Relaxed structures from a DFT study of these cases:
- a 2-atom Re cluster on bare α-Al2O3(0001)
- a single Re adatom on bare α-Al2O3(0001)
- a 3-atom Re cluster on bare α-Al2O3(0001)
- a 4-atom Re cluster on bare α-Al2O3(0001)
- a 5-atom Re cluster on bare α-Al2O3(0001)
- a 6-atom Re cluster on bare α-Al2O3(0001)

They can include metastable forms and reference structures, such as a clean host or a free molecule. Learned potentials proposed many of the starting structures, and made any amorphous part.

A slab (Al56O84Re4), relaxed in rev-vdW-DF2 with the first 35 atoms held:
144
Lattice="12.5758 0 0 -6.2879 10.891 0 0 0 25.3" pbc="T T F"
Al 0.001 0 2
Al 8.085 1.556 2
Al 3.594 3.112 2
Al -0.897 4.668 2
Al 7.187 6.224 2
Al 2.696 7.78 2
Al -1.796 9.336 2
O 11.002 0.59 2.137
O 1.299 1.069 2.137
O 3.871 1.453 2.137
O 6.511 2.146 2.137
O 9.383 2.625 2.137
O -0.621 3.009 2.137
O 2.019 3.702 2.137
O 4.892 4.181 2.137
O 7.464 4.565 2.137
O -2.472 5.258 2.137
O 0.401 5.737 2.137
O 2.972 6.121 2.137
O 5.612 6.814 2.137
O -4.091 7.293 2.137
O -1.519 7.677 2.137
O 1.121 8.369 2.137
O 3.994 8.848 2.137
O 6.565 9.233 2.137
O -3.37 9.925 2.137
O -0.498 10.404 2.137
O 2.074 10.789 2.137
Al 5.39 1.038 3.002
Al 0.899 2.593 3.002
Al 8.984 4.149 3.002
Al 4.492 5.705 3.002
Al 0.001 7.261 3.002
Al -4.49 8.817 3.002
Al 3.594 10.373 3.002
Al 2.696 0.517 3.306
Al 10.782 2.076 3.304
Al 6.288 3.631 3.294
Al 1.797 5.189 3.305
Al -2.691 6.742 3.303
Al 5.388 8.299 3.304
Al 0.898 9.851 3.303
O 4.27 0.06 4.306
O 6.794 0.549 4.289
O 9.603 0.931 4.297
O -0.218 1.618 4.314
O 2.293 2.111 4.303
O 5.101 2.485 4.289
O 7.877 3.176 4.285
O 10.394 3.669 4.308
O 0.611 4.044 4.314
O 3.366 4.731 4.295
O 5.89 5.23 4.287
O 8.707 5.609 4.29
O -1.112 6.287 4.3
O 1.398 6.783 4.299
O 4.203 7.163 4.303
O 6.972 7.853 4.296
O -3.089 8.342 4.306
O -0.285 8.709 4.297
O 2.48 9.396 4.306
O 4.998 9.894 4.309
O -4.779 10.277 4.312
Al 12.574 0 5.218
Al 8.091 1.553 5.165
Al 3.588 3.106 5.181
Al -0.893 4.681 5.218
Al 7.188 6.233 5.17
Al 2.684 7.776 5.211
Al -1.788 9.328 5.208
Al 5.379 1.013 5.63
Al 0.89 2.598 5.618
Al 9.014 4.15 5.623
Al 4.477 5.73 5.63
Al 0.001 7.258 5.619
Al -4.485 8.825 5.619
Al 3.597 10.363 5.617
O 6.705 2.038 6.44
O 4.694 4.069 6.448
O 7.473 4.787 6.437
O 8.37 0.095 6.511
O 11.164 0.476 6.54
O 3.887 1.679 6.525
O 9.186 2.523 6.516
O 2.183 3.585 6.54
O -2.281 5.152 6.507
O 0.22 5.648 6.538
O 2.962 6.334 6.5
O 5.804 6.701 6.498
O 8.307 7.203 6.518
O -1.506 7.875 6.529
O 1.286 8.254 6.532
O 3.815 8.75 6.532
O 6.583 9.435 6.541
O -3.198 9.822 6.532
O -0.681 10.286 6.496
O 1.121 0.996 6.555
O -0.619 3.209 6.553
Al 6.287 3.643 7.234
Al 1.821 5.191 7.544
Al -2.696 6.729 7.526
Al 5.382 8.261 7.544
Al 0.885 9.857 7.524
Al 2.733 0.53 7.551
Al 10.747 2.093 7.555
Al 8.06 1.54 7.755
Al 3.625 3.13 7.795
Al -0.924 4.663 7.835
Al 7.189 6.209 7.768
Al 2.716 7.756 7.822
Al -1.79 9.355 7.816
Al 6.285 10.889 7.825
O 6.931 0.473 8.637
O 5.232 2.663 8.629
O 7.665 3.157 8.591
O 6.022 5.051 8.576
O 9.56 1.159 8.7
O -0.418 1.527 8.702
O 2.525 2.024 8.723
Al 0.913 2.586 8.725
O 10.497 3.578 8.724
O 0.621 4.258 8.698
O 3.252 4.645 8.671
O 8.693 5.778 8.652
O -1.312 6.189 8.71
O 1.589 6.662 8.711
O 4.23 7.311 8.677
O 6.784 7.707 8.705
O -2.911 8.224 8.685
O -0.276 8.932 8.704
O 2.289 9.296 8.688
O 5.17 9.769 8.703
O -4.762 10.487 8.704
O -2.169 10.881 8.69
Al 0.002 7.26 8.788
Al -4.497 8.811 8.788
Al 3.588 10.379 8.793
Al 8.969 4.186 9.233
Al 5.4 0.961 9.311
Al 4.482 5.709 9.297
Re 6.378 3.519 10.196
Re 6.138 1.808 11.708
Re 5.552 5.132 11.658
Re 4.374 3.235 11.962

A slab (Al56O84Re5, net moment 1 μB), relaxed in r2SCAN+rVV10 with the first 35 atoms held:
145
Lattice="12.5758 0 0 -6.2879 10.891 0 0 0 25.3" pbc="T T F"
Al 0.001 0 2
Al 8.085 1.556 2
Al 3.594 3.112 2
Al -0.897 4.668 2
Al 7.187 6.224 2
Al 2.696 7.78 2
Al -1.796 9.336 2
O 11.002 0.59 2.137
O 1.299 1.069 2.137
O 3.871 1.453 2.137
O 6.511 2.146 2.137
O 9.383 2.625 2.137
O -0.621 3.009 2.137
O 2.019 3.702 2.137
O 4.892 4.181 2.137
O 7.464 4.565 2.137
O -2.472 5.258 2.137
O 0.401 5.737 2.137
O 2.972 6.121 2.137
O 5.612 6.814 2.137
O -4.091 7.293 2.137
O -1.519 7.677 2.137
O 1.121 8.369 2.137
O 3.994 8.848 2.137
O 6.565 9.233 2.137
O -3.37 9.925 2.137
O -0.498 10.404 2.137
O 2.074 10.789 2.137
Al 5.39 1.038 3.002
Al 0.899 2.593 3.002
Al 8.984 4.149 3.002
Al 4.492 5.705 3.002
Al 0.001 7.261 3.002
Al -4.49 8.817 3.002
Al 3.594 10.373 3.002
Al 2.699 0.521 3.275
Al 10.779 2.08 3.284
Al 6.29 3.632 3.281
Al 1.794 5.189 3.283
Al -2.693 6.737 3.285
Al 5.386 8.295 3.29
Al 0.902 9.852 3.285
O 4.273 0.049 4.28
O 6.798 0.552 4.282
O 9.61 0.931 4.293
O -0.222 1.627 4.277
O 2.294 2.107 4.258
O 5.109 2.481 4.256
O 7.878 3.174 4.282
O 10.376 3.678 4.279
O 0.603 4.048 4.276
O 3.375 4.737 4.26
O 5.895 5.231 4.278
O 8.687 5.613 4.294
O -1.119 6.287 4.279
O 1.396 6.788 4.277
O 4.207 7.163 4.286
O 6.97 7.847 4.297
O -3.09 8.341 4.281
O -0.28 8.71 4.273
O 2.496 9.396 4.292
O 5.021 9.888 4.317
O -4.791 10.258 4.293
Al 3.59 3.114 5.112
Al 0.002 0.042 5.178
Al 8.099 1.551 5.178
Al -0.905 4.673 5.182
Al 7.166 6.222 5.197
Al 2.691 7.772 5.191
Al -1.771 9.32 5.171
Al -4.487 8.799 5.528
Al 5.409 1.022 5.594
Al 0.878 2.618 5.607
Al 8.993 4.151 5.586
Al 4.474 5.716 5.616
Al 0.005 7.257 5.59
Al 3.608 10.356 5.611
O 1.111 0.953 6.436
O 3.88 1.674 6.408
O 6.708 2.037 6.436
O 2.203 3.583 6.42
O 4.713 4.053 6.4
O 8.381 0.102 6.483
O 11.21 0.457 6.502
O 9.19 2.546 6.519
O -0.644 3.227 6.455
O 7.469 4.771 6.478
O -2.311 5.151 6.486
O 0.207 5.641 6.474
O 2.952 6.342 6.451
O 5.791 6.68 6.492
O 8.29 7.234 6.519
O -1.508 7.884 6.47
O 1.288 8.261 6.491
O 3.833 8.745 6.521
O -3.226 9.809 6.475
O -0.703 10.289 6.467
O 6.715 9.384 6.675
Al 2.715 0.555 7.279
Al 6.274 3.619 7.318
Al 10.809 2.089 7.514
Al 1.787 5.168 7.463
Al -2.702 6.735 7.501
Al 0.89 9.854 7.488
Al 5.355 8.235 7.589
Al 3.581 3.138 7.653
Al 0.01 0.062 7.825
Al 8.059 1.539 7.77
Al -0.887 4.651 7.768
Al 7.116 6.182 7.819
Al 2.702 7.739 7.787
Al -1.794 9.342 7.763
Al -4.565 8.807 8.277
O 2.444 1.986 8.517
O 5.132 2.626 8.514
O 3.199 4.637 8.501
O 4.092 0.041 8.578
O 6.925 0.44 8.589
O 9.601 1.139 8.632
O -0.335 1.599 8.629
O -2.026 3.563 8.649
O 0.631 4.221 8.587
O 5.966 5.031 8.625
O 8.671 5.778 8.621
O -1.309 6.187 8.629
O 1.555 6.655 8.637
O -2.964 8.255 8.562
O -0.296 8.924 8.65
O 2.296 9.289 8.634
O 7.615 3.082 8.666
O 4.193 7.275 8.675
O 6.763 7.704 8.671
O 5.179 9.801 8.667
O -4.687 10.52 8.689
Al 8.967 4.127 8.773
Al -0.013 7.259 8.777
Al 3.588 10.366 8.793
Al 5.44 0.956 9.296
Al 0.911 2.666 9.272
Al 4.39 5.647 9.27
Re 2.72 0.812 10.25
Re 5.578 3.447 10.329
Re 3.707 4.027 11.545
Re 4.518 1.774 11.62
Re 1.897 2.263 11.725

A slab (Al56O84Re5, net moment 1 μB), relaxed in r2SCAN+rVV10 with the first 35 atoms held:
145
Lattice="12.5758 0 0 -6.2879 10.891 0 0 0 25.3" pbc="T T F"
Al 0.001 0 2
Al 8.085 1.556 2
Al 3.594 3.112 2
Al -0.897 4.668 2
Al 7.187 6.224 2
Al 2.696 7.78 2
Al -1.796 9.336 2
O 11.002 0.59 2.137
O 1.299 1.069 2.137
O 3.871 1.453 2.137
O 6.511 2.146 2.137
O 9.383 2.625 2.137
O -0.621 3.009 2.137
O 2.019 3.702 2.137
O 4.892 4.181 2.137
O 7.464 4.565 2.137
O -2.472 5.258 2.137
O 0.401 5.737 2.137
O 2.972 6.121 2.137
O 5.612 6.814 2.137
O -4.091 7.293 2.137
O -1.519 7.677 2.137
O 1.121 8.369 2.137
O 3.994 8.848 2.137
O 6.565 9.233 2.137
O -3.37 9.925 2.137
O -0.498 10.404 2.137
O 2.074 10.789 2.137
Al 5.39 1.038 3.002
Al 0.899 2.593 3.002
Al 8.984 4.149 3.002
Al 4.492 5.705 3.002
Al 0.001 7.261 3.002
Al -4.49 8.817 3.002
Al 3.594 10.373 3.002
Al 2.694 0.517 3.279
Al 10.783 2.075 3.286
Al 6.291 3.632 3.275
Al 1.795 5.189 3.281
Al -2.693 6.742 3.283
Al 5.388 8.299 3.287
Al 0.9 9.852 3.284
O 4.278 0.056 4.279
O 6.796 0.554 4.281
O 9.601 0.935 4.291
O -0.22 1.618 4.282
O 2.294 2.113 4.267
O 5.111 2.489 4.262
O 7.879 3.174 4.279
O 10.38 3.675 4.282
O 0.61 4.047 4.281
O 3.376 4.74 4.261
O 5.895 5.231 4.278
O 8.696 5.605 4.279
O -1.115 6.287 4.281
O 1.4 6.786 4.283
O 4.202 7.16 4.293
O 6.97 7.848 4.284
O -3.09 8.337 4.283
O -0.284 8.709 4.278
O 2.484 9.397 4.291
O 4.999 9.892 4.297
O -4.782 10.261 4.284
Al 3.587 3.119 5.108
Al -0.001 0.004 5.185
Al 8.095 1.552 5.171
Al -0.898 4.67 5.178
Al 7.186 6.231 5.164
Al 2.685 7.777 5.194
Al -1.787 9.325 5.17
Al 5.405 1.018 5.593
Al 0.881 2.606 5.614
Al 9.004 4.151 5.58
Al 4.482 5.732 5.606
Al 0 7.26 5.589
Al -4.498 8.807 5.584
Al 3.599 10.364 5.601
O 1.111 0.948 6.438
O 3.877 1.674 6.411
O 6.717 2.043 6.426
O 2.216 3.606 6.443
O 4.695 4.076 6.414
O 8.375 0.105 6.486
O 11.177 0.474 6.499
O 9.18 2.555 6.531
O -0.641 3.229 6.455
O 7.478 4.771 6.453
O -2.304 5.153 6.481
O 0.212 5.644 6.476
O 2.966 6.314 6.487
O 5.807 6.702 6.473
O 8.299 7.195 6.481
O -1.513 7.887 6.48
O 1.29 8.249 6.497
O 3.818 8.741 6.502
O 6.612 9.438 6.546
O -3.201 9.814 6.469
O -0.693 10.292 6.47
Al 2.704 0.527 7.305
Al 6.277 3.637 7.255
Al 10.799 2.084 7.504
Al 1.777 5.165 7.471
Al -2.695 6.745 7.475
Al 5.384 8.278 7.517
Al 0.895 9.854 7.491
Al 3.598 3.108 7.646
Al 7.163 6.223 7.749
Al 0.015 0.044 7.795
Al 8.056 1.543 7.769
Al -0.89 4.653 7.759
Al 2.719 7.74 7.788
Al -1.79 9.361 7.76
O 2.398 1.991 8.462
O 5.196 2.621 8.456
O 4.088 0.05 8.591
O 6.931 0.444 8.601
O 9.588 1.148 8.641
O -0.365 1.576 8.61
O 0.632 4.216 8.577
O 6.002 5.068 8.558
O 8.681 5.799 8.615
O -1.301 6.192 8.62
O 1.577 6.642 8.643
O 4.234 7.293 8.639
O -2.927 8.252 8.612
O -0.288 8.922 8.643
O 2.307 9.288 8.631
O 5.183 9.794 8.649
O 7.617 3.108 8.699
O -2.024 3.568 8.652
O 3.224 4.568 8.68
O 6.788 7.73 8.657
O -4.713 10.528 8.715
Al 8.982 4.152 8.814
Al 0.004 7.256 8.77
Al -4.506 8.825 8.777
Al 3.595 10.376 8.778
Al 5.443 0.975 9.29
Al 0.846 2.646 9.27
Al 4.499 5.707 9.276
Re 5.854 3.485 10.21
Re 2.916 1.176 10.307
Re 3.369 3.797 10.779
Re 4.735 1.988 11.598
Re 1.7 2.461 11.737

A slab (Al56O84Re5, net moment 1 μB), relaxed in r2SCAN+rVV10 with the first 35 atoms held:
145
Lattice="12.5758 0 0 -6.2879 10.891 0 0 0 25.3" pbc="T T F"
Al 0.001 0 2
Al 8.085 1.556 2
Al 3.594 3.112 2
Al -0.897 4.668 2
Al 7.187 6.224 2
Al 2.696 7.78 2
Al -1.796 9.336 2
O 11.002 0.59 2.137
O 1.299 1.069 2.137
O 3.871 1.453 2.137
O 6.511 2.146 2.137
O 9.383 2.625 2.137
O -0.621 3.009 2.137
O 2.019 3.702 2.137
O 4.892 4.181 2.137
O 7.464 4.565 2.137
O -2.472 5.258 2.137
O 0.401 5.737 2.137
O 2.972 6.121 2.137
O 5.612 6.814 2.137
O -4.091 7.293 2.137
O -1.519 7.677 2.137
O 1.121 8.369 2.137
O 3.994 8.848 2.137
O 6.565 9.233 2.137
O -3.37 9.925 2.137
O -0.498 10.404 2.137
O 2.074 10.789 2.137
Al 5.39 1.038 3.002
Al 0.899 2.593 3.002
Al 8.984 4.149 3.002
Al 4.492 5.705 3.002
Al 0.001 7.261 3.002
Al -4.49 8.817 3.002
Al 3.594 10.373 3.002
Al 2.697 0.521 3.284
Al 10.778 2.072 3.273
Al 6.289 3.633 3.284
Al 1.802 5.183 3.283
Al -2.699 6.744 3.285
Al 5.39 8.296 3.284
Al 0.902 9.856 3.286
O 4.274 0.067 4.283
O 6.784 0.555 4.277
O 9.585 0.92 4.266
O -0.21 1.622 4.268
O 2.302 2.125 4.286
O 5.1 2.492 4.283
O 7.86 3.177 4.268
O 10.38 3.671 4.264
O 0.614 4.063 4.278
O 3.378 4.733 4.28
O 5.887 5.232 4.277
O 8.697 5.606 4.28
O -1.102 6.292 4.285
O 1.403 6.789 4.299
O 4.205 7.153 4.279
O 6.981 7.84 4.282
O -3.066 8.336 4.303
O -0.29 8.71 4.3
O 2.467 9.384 4.299
O 4.993 9.882 4.269
O -4.767 10.261 4.276
Al -0.914 4.665 5.14
Al -6.282 10.882 5.143
Al 8.073 1.551 5.153
Al 3.6 3.125 5.185
Al 7.179 6.223 5.185
Al 2.719 7.764 5.205
Al -1.79 9.364 5.197
Al 0.014 7.262 5.541
Al 5.384 1.049 5.594
Al 0.93 2.592 5.601
Al 8.956 4.169 5.603
Al 4.499 5.705 5.59
Al -4.483 8.803 5.594
Al 3.571 10.348 5.603
O 11.188 0.473 6.396
O 9.186 2.503 6.39
O -0.604 3.247 6.411
O 7.444 4.788 6.448
O 8.37 0.122 6.492
O 1.103 0.956 6.454
O 3.867 1.669 6.477
O 6.678 2.039 6.474
O 2.185 3.617 6.487
O 4.698 4.095 6.493
O -2.279 5.138 6.45
O 0.227 5.669 6.541
O 2.994 6.326 6.495
O 5.78 6.707 6.487
O 8.312 7.193 6.489
O 3.792 8.732 6.475
O 6.573 9.432 6.47
O -3.183 9.795 6.495
O -0.686 10.321 6.489
O -1.431 7.823 6.584
O 1.261 8.243 6.551
Al 10.778 2.074 7.179
Al 2.675 0.54 7.482
Al 6.306 3.639 7.49
Al 1.818 5.191 7.497
Al -2.723 6.687 7.536
Al 5.378 8.303 7.487
Al 0.929 9.897 7.543
Al 8.093 1.599 7.738
Al -0.933 4.624 7.713
Al 6.269 10.882 7.711
Al 3.565 3.108 7.77
Al 7.197 6.204 7.771
Al 2.705 7.815 7.823
Al -1.793 9.355 7.804
Al -0.03 7.276 8.295
O -0.433 1.596 8.495
O 10.435 3.48 8.468
O 9.691 1.135 8.571
O 2.429 2.01 8.594
O 5.101 2.705 8.626
O 7.718 3.112 8.579
O 6.06 5.115 8.636
O 8.705 5.749 8.611
O 1.547 6.666 8.615
O 6.787 7.749 8.623
O -2.922 8.223 8.641
O -0.257 8.941 8.629
O 5.141 9.811 8.59
O -4.797 10.49 8.62
O -2.201 10.886 8.639
O 6.994 0.495 8.651
O 0.533 4.178 8.749
O 3.168 4.631 8.657
O -1.276 6.127 8.654
O 4.219 7.364 8.658
O 2.361 9.369 8.671
Al 5.4 1.054 8.787
Al 4.482 5.698 8.756
Al -4.498 8.826 8.766
Al 3.644 10.386 9.204
Al 0.929 2.469 9.278
Al 8.918 4.159 9.292
Re 10.795 2.107 10.075
Re -0.365 4.276 10.784
Re 10.091 3.964 11.619
Re 0.157 2.316 11.83
Re 10.479 1.71 12.301

A slab (Al56O84Re5, net moment 1 μB), relaxed in PBEsol with the first 35 atoms held:
145
Lattice="12.5758 0 0 -6.2879 10.891 0 0 0 25.3" pbc="T T F"
Al 0.001 0 2
Al 8.085 1.556 2
Al 3.594 3.112 2
Al -0.897 4.668 2
Al 7.187 6.224 2
Al 2.696 7.78 2
Al -1.796 9.336 2
O 11.002 0.59 2.137
O 1.299 1.069 2.137
O 3.871 1.453 2.137
O 6.511 2.146 2.137
O 9.383 2.625 2.137
O -0.621 3.009 2.137
O 2.019 3.702 2.137
O 4.892 4.181 2.137
O 7.464 4.565 2.137
O -2.472 5.258 2.137
O 0.401 5.737 2.137
O 2.972 6.121 2.137
O 5.612 6.814 2.137
O -4.091 7.293 2.137
O -1.519 7.677 2.137
O 1.121 8.369 2.137
O 3.994 8.848 2.137
O 6.565 9.233 2.137
O -3.37 9.925 2.137
O -0.498 10.404 2.137
O 2.074 10.789 2.137
Al 5.39 1.038 3.002
Al 0.899 2.593 3.002
Al 8.984 4.149 3.002
Al 4.492 5.705 3.002
Al 0.001 7.261 3.002
Al -4.49 8.817 3.002
Al 3.594 10.373 3.002
Al 2.699 0.521 3.287
Al 10.779 2.08 3.296
Al 6.29 3.632 3.293
Al 1.794 5.189 3.294
Al -2.693 6.737 3.296
Al 5.386 8.295 3.301
Al 0.902 9.852 3.297
O 4.271 0.05 4.289
O 6.798 0.55 4.292
O 9.612 0.932 4.304
O -0.223 1.629 4.287
O 2.292 2.106 4.267
O 5.112 2.479 4.265
O 7.877 3.176 4.292
O 10.374 3.676 4.288
O 0.605 4.049 4.286
O 3.375 4.74 4.269
O 5.895 5.23 4.288
O 8.688 5.614 4.304
O -1.12 6.286 4.288
O 1.395 6.786 4.286
O 4.209 7.165 4.295
O 6.969 7.849 4.306
O -3.089 8.339 4.289
O -0.277 8.708 4.282
O 2.495 9.397 4.302
O 5.021 9.887 4.327
O -4.789 10.259 4.301
Al 3.59 3.114 5.123
Al 0.003 0.042 5.192
Al 8.098 1.551 5.192
Al -0.906 4.671 5.195
Al 7.166 6.223 5.211
Al 2.691 7.771 5.205
Al -1.769 9.319 5.183
Al -4.486 8.799 5.539
Al 5.408 1.022 5.609
Al 0.878 2.618 5.622
Al 8.993 4.152 5.598
Al 4.475 5.717 5.632
Al 0.005 7.255 5.602
Al 3.608 10.356 5.624
O 3.877 1.675 6.424
O 2.204 3.586 6.437
O 4.715 4.053 6.417
O 8.382 0.101 6.504
O 11.208 0.458 6.523
O 1.11 0.953 6.454
O 6.709 2.037 6.456
O 9.187 2.553 6.547
O -0.645 3.226 6.472
O 7.471 4.771 6.501
O -2.314 5.15 6.508
O 0.207 5.64 6.494
O 2.952 6.344 6.467
O 5.793 6.681 6.513
O 8.291 7.236 6.539
O -1.506 7.88 6.49
O 1.285 8.259 6.511
O 3.836 8.747 6.544
O -3.226 9.806 6.493
O -0.703 10.287 6.482
O 6.719 9.386 6.696
Al 2.716 0.554 7.304
Al 6.271 3.62 7.345
Al 10.811 2.089 7.541
Al 1.787 5.168 7.487
Al -2.702 6.735 7.529
Al 0.888 9.852 7.514
Al 5.358 8.235 7.62
Al 3.579 3.14 7.675
Al 8.054 1.538 7.797
Al -0.885 4.648 7.794
Al 7.116 6.186 7.847
Al 2.705 7.736 7.813
Al -1.793 9.34 7.787
Al 0.015 0.065 7.854
Al -4.56 8.809 8.277
O 2.446 1.986 8.547
O 5.125 2.623 8.546
O 3.199 4.64 8.526
O 4.089 0.038 8.604
O 6.928 0.434 8.624
O 0.635 4.221 8.618
O -2.959 8.251 8.597
O 9.601 1.148 8.663
O -0.338 1.6 8.663
O 7.601 3.079 8.708
O -2.017 3.557 8.687
Al 8.967 4.124 8.744
O 5.969 5.027 8.661
O 8.672 5.787 8.656
O -1.317 6.181 8.662
O 1.564 6.646 8.67
O 4.198 7.28 8.711
O 6.764 7.708 8.707
O -0.296 8.932 8.685
O 2.287 9.283 8.666
O 5.19 9.797 8.701
O -4.676 10.527 8.723
Al -0.012 7.258 8.759
Al 3.589 10.365 8.771
Al 0.909 2.665 9.328
Al 4.384 5.647 9.32
Al 5.442 0.946 9.351
Re 2.737 0.827 10.259
Re 5.559 3.447 10.341
Re 4.532 1.773 11.645
Re 3.721 4.038 11.582
Re 1.949 2.265 11.747

A slab (Al56O84Re5, net moment 1 μB), relaxed in rev-vdW-DF2 with the first 35 atoms held:
145
Lattice="12.5758 0 0 -6.2879 10.891 0 0 0 25.3" pbc="T T F"
Al 0.001 0 2
Al 8.085 1.556 2
Al 3.594 3.112 2
Al -0.897 4.668 2
Al 7.187 6.224 2
Al 2.696 7.78 2
Al -1.796 9.336 2
O 11.002 0.59 2.137
O 1.299 1.069 2.137
O 3.871 1.453 2.137
O 6.511 2.146 2.137
O 9.383 2.625 2.137
O -0.621 3.009 2.137
O 2.019 3.702 2.137
O 4.892 4.181 2.137
O 7.464 4.565 2.137
O -2.472 5.258 2.137
O 0.401 5.737 2.137
O 2.972 6.121 2.137
O 5.612 6.814 2.137
O -4.091 7.293 2.137
O -1.519 7.677 2.137
O 1.121 8.369 2.137
O 3.994 8.848 2.137
O 6.565 9.233 2.137
O -3.37 9.925 2.137
O -0.498 10.404 2.137
O 2.074 10.789 2.137
Al 5.39 1.038 3.002
Al 0.899 2.593 3.002
Al 8.984 4.149 3.002
Al 4.492 5.705 3.002
Al 0.001 7.261 3.002
Al -4.49 8.817 3.002
Al 3.594 10.373 3.002
Al 2.699 0.521 3.294
Al 10.779 2.08 3.303
Al 6.29 3.632 3.3
Al 1.794 5.189 3.302
Al -2.693 6.737 3.304
Al 5.386 8.295 3.309
Al 0.902 9.852 3.305
O 4.271 0.05 4.299
O 6.799 0.55 4.301
O 9.612 0.932 4.312
O -0.223 1.628 4.296
O 2.294 2.105 4.278
O 5.111 2.482 4.275
O 7.876 3.174 4.301
O 10.377 3.676 4.298
O 0.606 4.05 4.295
O 3.373 4.738 4.28
O 5.895 5.229 4.296
O 8.689 5.613 4.313
O -1.12 6.288 4.298
O 1.397 6.786 4.296
O 4.208 7.164 4.305
O 6.967 7.848 4.317
O -3.091 8.338 4.3
O -0.278 8.711 4.292
O 2.493 9.397 4.31
O 5.021 9.885 4.337
O -4.789 10.261 4.313
Al 3.59 3.114 5.137
Al 0.002 0.041 5.204
Al 8.099 1.551 5.202
Al -0.905 4.673 5.206
Al 7.167 6.221 5.221
Al 2.691 7.772 5.215
Al -1.772 9.32 5.195
Al 5.409 1.022 5.624
Al 0.878 2.618 5.637
Al 8.994 4.15 5.619
Al 4.474 5.717 5.646
Al 0.005 7.257 5.623
Al -4.488 8.799 5.564
Al 3.607 10.356 5.643
O 3.881 1.675 6.448
O 4.714 4.054 6.439
O 8.378 0.101 6.519
O 11.209 0.461 6.539
O 1.113 0.954 6.475
O 6.706 2.039 6.476
O -0.646 3.224 6.492
O 2.202 3.584 6.46
O 7.467 4.769 6.516
O -2.309 5.154 6.523
O 0.21 5.639 6.51
O 2.95 6.34 6.488
O 5.789 6.683 6.53
O -1.511 7.883 6.506
O 1.289 8.264 6.528
O -3.224 9.813 6.512
O -0.699 10.289 6.503
O 9.192 2.543 6.557
O 8.292 7.227 6.556
O 3.835 8.743 6.557
O 6.71 9.385 6.717
Al 2.716 0.557 7.326
Al 6.273 3.619 7.366
Al 1.787 5.168 7.508
Al -2.701 6.734 7.541
Al 0.892 9.853 7.531
Al 10.808 2.089 7.557
Al 5.354 8.237 7.632
Al 3.58 3.139 7.703
Al 8.06 1.539 7.816
Al -0.886 4.651 7.813
Al 2.702 7.74 7.833
Al -1.791 9.341 7.808
Al 0.009 0.065 7.872
Al 7.116 6.181 7.864
Al -4.565 8.807 8.361
O 4.092 0.038 8.638
O 6.931 0.437 8.648
O 2.443 1.989 8.585
O 5.127 2.623 8.582
O 0.631 4.225 8.647
O 3.2 4.639 8.56
O -2.957 8.252 8.626
O 9.601 1.144 8.696
O -0.341 1.599 8.689
O 7.612 3.08 8.734
O -2.022 3.561 8.712
O 5.967 5.031 8.688
O 8.672 5.784 8.684
O -1.314 6.184 8.691
O 1.559 6.653 8.7
O 4.194 7.283 8.735
O 6.757 7.699 8.737
O -0.296 8.929 8.713
O 2.292 9.287 8.697
O 5.185 9.8 8.732
O -4.687 10.526 8.755
Al 8.968 4.129 8.867
Al -0.014 7.258 8.865
Al 3.588 10.366 8.882
Al 4.386 5.653 9.349
Al 5.447 0.946 9.38
Al 0.902 2.669 9.355
Re 2.729 0.818 10.318
Re 5.576 3.45 10.396
Re 3.713 4.042 11.631
Re 4.536 1.767 11.698
Re 1.905 2.263 11.794
